Relaxed crystal structures

MnO (I-4m2), relaxed in r2SCANh:
{"group": "I-4m2", "cell": {"a": 3.39, "c": 4.49}, "sites": [["Mn", "2a", 0, 0, 0], ["O", "2c", 0, 0.5, 0.25]]}

MnScO3 (P63/mmc), relaxed in r2SCAN+U:
{"group": "P6_3/mmc", "cell": {"a": 3.375, "c": 11.255}, "sites": [["Mn", "2c", "1/3", "2/3", 0.25], ["Sc", "2a", 0, 0, 0], ["O", "2b", 0, 0, 0.25], ["O", "4f", "1/3", "2/3", 0.0818]]}
